Relaxed surfaces of MgIn6As4Se4 (F-43m)

Miller indices refer to the conventional cell with roughly a = 12.0 Å. A slab's termination, or an adsorbate's site, needn't be the most stable one. Unless it was free, the lattice is the bulk crystal's, which may come from another functional.

A (110) slab (12 As, 18 In, 3 Mg and 12 Se atoms), relaxed in r2SCAN+rVV10 with the first 15 atoms held:
45
Lattice="8.4812 0 0 0 11.9942 0 0 0 25.0395" pbc="T T F"
Se 4.241 4.567 11.411
As 4.241 10.537 11.449
In 2.098 2.999 11.486
In 6.383 2.999 11.486
In 2.143 8.996 11.531
In 6.338 8.996 11.531
As 0 4.54 11.568
Se 0 10.564 11.607
Se 2.022 1.43 13.629
Se 6.459 1.43 13.629
Mg 0 5.997 13.629
In 4.241 6.029 13.629
As 2.061 7.454 13.629
As 6.42 7.454 13.629
In 4.241 11.962 13.629
Se 4.241 4.387 6.667
As 4.241 10.591 6.834
As 0 4.836 6.894
Se 0 10.499 7.27
In 2.081 3.417 7.628
In 6.4 3.417 7.628
In 2.273 9.269 7.779
In 6.208 9.269 7.779
Mg 4.241 11.859 9.214
As 2.234 1.474 9.326
As 6.247 1.474 9.326
In 0 5.875 9.331
Se 2.261 7.316 9.409
Se 6.221 7.316 9.409
In 0 0.159 9.489
Se 0 10.534 15.459
As 0 4.417 15.615
Se 4.241 4.594 15.827
In 2.151 9.002 15.784
In 6.33 9.002 15.784
As 4.241 10.554 15.811
In 2.162 2.955 15.935
In 6.32 2.955 15.935
In 0 0.436 17.33
In 0 6.402 17.281
Mg 4.241 0.378 17.602
Se 2.199 7.498 17.848
Se 6.283 7.498 17.848
As 2.109 1.638 18.152
As 6.372 1.638 18.152

A (110) slab (12 As, 18 In, 3 Mg and 12 Se atoms), relaxed in r2SCAN+rVV10:
45
Lattice="8.4812 0 0 0 11.9942 0 0 0 27.2579" pbc="T T F"
As 4.241 10.528 6.904
Se 0 10.477 7.228
In 2.227 9.365 7.91
In 6.254 9.365 7.91
As 2.171 1.617 9.021
As 6.31 1.617 9.021
Mg 4.241 0.114 9.139
In 0 0.317 9.432
Se 2.264 7.31 9.494
Se 6.217 7.31 9.494
In 0 6.149 10.011
In 2.215 2.729 11.325
In 6.266 2.729 11.325
As 4.241 10.605 11.341
Se 4.241 4.471 11.404
Se 0 10.477 11.512
As 0 4.212 11.631
In 2.19 9.032 11.673
In 6.291 9.032 11.673
Se 2.029 1.36 13.629
Se 6.452 1.36 13.629
Mg 0 5.811 13.629
In 4.241 5.855 13.629
As 2.063 7.331 13.629
As 6.418 7.331 13.629
In 4.241 11.94 13.629
As 0 4.212 15.627
In 2.19 9.032 15.585
In 6.291 9.032 15.585
Se 0 10.477 15.745
In 2.215 2.729 15.933
In 6.266 2.729 15.933
Se 4.241 4.471 15.853
As 4.241 10.605 15.917
In 0 6.149 17.246
In 0 0.317 17.826
Se 2.264 7.31 17.764
Se 6.217 7.31 17.764
Mg 4.241 0.114 18.119
As 2.171 1.617 18.237
As 6.31 1.617 18.237
In 2.227 9.365 19.348
In 6.254 9.365 19.348
Se 0 10.477 20.03
As 4.241 10.528 20.353

A (100) slab (16 As, 24 In, 4 Mg and 16 Se atoms), relaxed in r2SCAN+rVV10 with the first 22 atoms held:
60
Lattice="8.4812 0 0 0 16.9624 0 0 0 26.3978" pbc="T T F"
As 0 2.061 11.742
As 0 6.42 11.742
As 0 10.542 11.742
As 0 14.902 11.742
Se 4.241 2.218 11.769
Se 4.241 6.263 11.769
Se 4.241 10.7 11.769
Se 4.241 14.744 11.769
Mg 0 0 13.199
In 4.241 0 13.231
In 0 4.241 13.167
Mg 0 8.481 13.199
In 4.241 8.481 13.231
In 0 12.722 13.167
Se 2.218 4.241 14.629
Se 6.263 4.241 14.629
Se 2.218 12.722 14.629
Se 6.263 12.722 14.629
As 2.061 0 14.656
As 6.42 0 14.656
As 2.061 8.481 14.656
As 6.42 8.481 14.656
Mg 4.241 12.722 7.828
In 4.241 9.74 8.013
In 4.241 15.703 8.013
As 2.992 4.241 8.506
As 5.489 4.241 8.506
As 1.354 12.722 8.503
As 7.128 12.722 8.503
Se 2.037 8.501 8.687
Se 6.444 8.501 8.687
Se 2.037 16.943 8.687
Se 6.444 16.943 8.687
In 2.173 2.304 10.162
In 6.308 2.304 10.162
In 2.173 6.177 10.162
In 6.308 6.177 10.162
In 2.01 10.723 10.188
In 6.471 10.723 10.188
In 2.01 14.721 10.188
In 6.471 14.721 10.188
In 2.046 2.137 16.196
In 6.436 2.137 16.196
In 2.046 6.345 16.196
In 6.436 6.345 16.196
In 2.231 10.582 16.246
In 6.25 10.582 16.246
In 2.231 14.861 16.246
In 6.25 14.861 16.246
As 4.241 3.081 17.524
As 4.241 5.4 17.524
Se 0 10.479 17.671
Se 0 14.964 17.671
Se 0 2.018 17.796
Se 0 6.464 17.796
As 4.241 10.257 17.914
As 4.241 15.187 17.914
Mg 4.241 12.722 18.178
In 0 12.722 19.269
In 0 4.241 19.597

A (100) slab (16 As, 24 In, 4 Mg and 16 Se atoms), relaxed in r2SCAN+rVV10 with the first 22 atoms held:
60
Lattice="8.4812 0 0 0 16.9624 0 0 0 26.3978" pbc="T T F"
As 0 2.061 11.742
As 0 6.42 11.742
As 0 10.542 11.742
As 0 14.902 11.742
Se 4.241 2.218 11.769
Se 4.241 6.263 11.769
Se 4.241 10.7 11.769
Se 4.241 14.744 11.769
Mg 0 0 13.199
In 4.241 0 13.231
In 0 4.241 13.167
Mg 0 8.481 13.199
In 4.241 8.481 13.231
In 0 12.722 13.167
Se 2.218 4.241 14.629
Se 6.263 4.241 14.629
Se 2.218 12.722 14.629
Se 6.263 12.722 14.629
As 2.061 0 14.656
As 6.42 0 14.656
As 2.061 8.481 14.656
As 6.42 8.481 14.656
Mg 4.241 12.722 7.832
In 4.241 9.75 8.012
In 4.241 15.694 8.012
As 3 4.241 8.53
As 5.481 4.241 8.53
As 1.349 12.722 8.497
As 7.132 12.722 8.497
Se 2.036 8.508 8.684
Se 6.445 8.508 8.684
Se 2.036 16.936 8.684
Se 6.445 16.936 8.684
In 2.173 2.283 10.165
In 6.308 2.283 10.165
In 2.173 6.198 10.165
In 6.308 6.198 10.165
In 2.011 10.729 10.189
In 6.47 10.729 10.189
In 2.011 14.715 10.189
In 6.47 14.715 10.189
In 2.096 2.149 16.214
In 6.385 2.149 16.214
In 2.096 6.332 16.214
In 6.385 6.332 16.214
In 2.259 10.574 16.23
In 6.222 10.574 16.23
In 2.259 14.869 16.23
In 6.222 14.869 16.23
As 4.241 3.061 17.613
As 4.241 5.421 17.613
Se 0 10.443 17.652
Se 0 15 17.652
Se 0 2.009 17.759
Se 0 6.472 17.759
As 4.241 10.258 17.93
As 4.241 15.186 17.93
Mg 4.241 12.722 18.194
In 0 12.722 19.088
In 0 4.241 19.545

A (111) slab (16 As, 24 In, 4 Mg and 16 Se atoms), relaxed in r2SCAN+rVV10 with the first 22 atoms held:
60
Lattice="8.4812 0 0 0 14.6898 0 0 0 28.1897" pbc="T T F"
As 4.241 2.448 13.138
As 0 9.793 13.138
Se 0 2.562 13.251
Se 2.022 6.064 13.251
Se 6.459 6.064 13.251
Se 4.241 9.906 13.251
Se 2.218 13.409 13.251
Se 6.263 13.409 13.251
In 2.143 1.237 14.095
In 6.338 1.237 14.095
In 4.241 4.871 14.095
In 2.098 8.582 14.095
In 6.383 8.582 14.095
In 0 12.216 14.095
Se 0 4.897 16.553
Se 4.241 12.242 16.553
As 2.061 1.19 16.698
As 6.42 1.19 16.698
As 4.241 4.965 16.698
As 2.18 8.535 16.698
As 6.301 8.535 16.698
As 0 12.31 16.698
In 8.47 4.88 7.635
In 6.315 1.623 7.697
In 4.259 12.188 8.496
As 2.099 3.677 9.431
As 0.019 7.266 9.426
As 4.28 14.675 9.507
As 6.358 3.659 9.641
As 2.15 11.03 9.597
As 6.353 11.012 9.603
Se 8.478 0.042 9.68
Se 4.223 7.304 9.674
Mg 0.008 9.621 10.439
Mg 4.158 2.602 10.534
In 0.067 2.613 10.629
In 2.013 6.026 10.589
In 6.456 6.154 10.583
In 4.246 9.728 10.662
In 2.134 13.476 10.653
In 6.371 13.455 10.669
In 2.062 10.985 17.418
In 6.428 11.014 17.433
In 0.001 7.35 17.483
In 4.249 0.076 17.565
In 2.155 3.646 17.561
In 6.326 3.644 17.562
Mg 8.445 0.007 17.709
Mg 4.232 7.357 17.724
Se 2.016 3.448 20.132
Se 6.391 3.431 20.135
Se 8.419 7.309 20.141
Se 1.438 10.946 20.097
Se 4.423 14.222 20.125
Se 7.633 11.694 20.185
In 2.251 5.926 20.3
In 6.118 5.9 20.298
In 2.019 13.646 20.29
As 8.001 14.134 20.327
As 4.196 7.602 20.381

A (331) slab (16 As, 24 In, 4 Mg and 16 Se atoms), relaxed in r2SCAN+rVV10 with the first 26 atoms held:
60
Lattice="8.4812 0 0 4.2406 18.4843 0 0 0 24.3896" pbc="T T F"
As 2.18 2.391 9.999
As 6.301 2.391 9.999
Se 8.481 11.764 10.069
Mg 4.241 0.973 10.333
In 8.481 1.004 10.326
In 6.338 10.22 10.355
In 10.624 10.22 10.355
Se 4.241 5.882 11.254
As 8.481 5.892 11.413
Se 6.459 15.012 11.381
Se 10.503 15.012 11.381
In 2.098 4.373 11.687
In 6.383 4.373 11.687
In 4.241 13.589 11.716
As 4.241 0.027 12.673
Se 8.481 0.09 12.82
As 6.42 9.201 12.751
As 10.542 9.201 12.751
In 4.241 7.814 13.078
Mg 8.481 7.783 13.085
In 6.383 17.03 13.107
In 10.579 17.03 13.107
Se 8.481 12.692 14.005
Se 2.022 3.338 14.133
Se 6.459 3.338 14.133
As 4.241 12.702 14.165
Se 4.241 4.777 6.917
As 8.481 5.236 6.942
As 6.328 14.279 6.961
As 10.635 14.279 6.961
Mg 4.241 13.145 7.853
In 8.481 13.279 7.888
In 2.053 4.047 7.968
In 6.428 4.047 7.968
As 8.481 17.755 8.468
Se 4.241 17.581 8.572
Se 2.293 8.204 8.794
Se 6.188 8.204 8.794
In 6.505 16.14 8.78
In 10.458 16.14 8.78
In 8.481 7.083 8.905
As 4.241 11.705 9.957
In 4.241 1.899 14.508
In 6.28 11.129 14.482
In 10.683 11.129 14.482
In 2.101 5.605 15.272
In 6.38 5.605 15.272
In 8.481 14.849 15.337
Se 4.241 6.978 15.718
Mg 4.241 14.64 15.701
As 6.28 16.14 15.666
As 10.682 16.14 15.666
As 8.481 6.974 15.764
In 8.481 9.445 16.777
In 6.419 18.469 16.789
In 10.543 18.469 16.789
Se 6.199 10.401 16.993
Se 10.763 10.401 16.993
As 4.241 1.528 17.157
Se 8.481 1.098 17.504
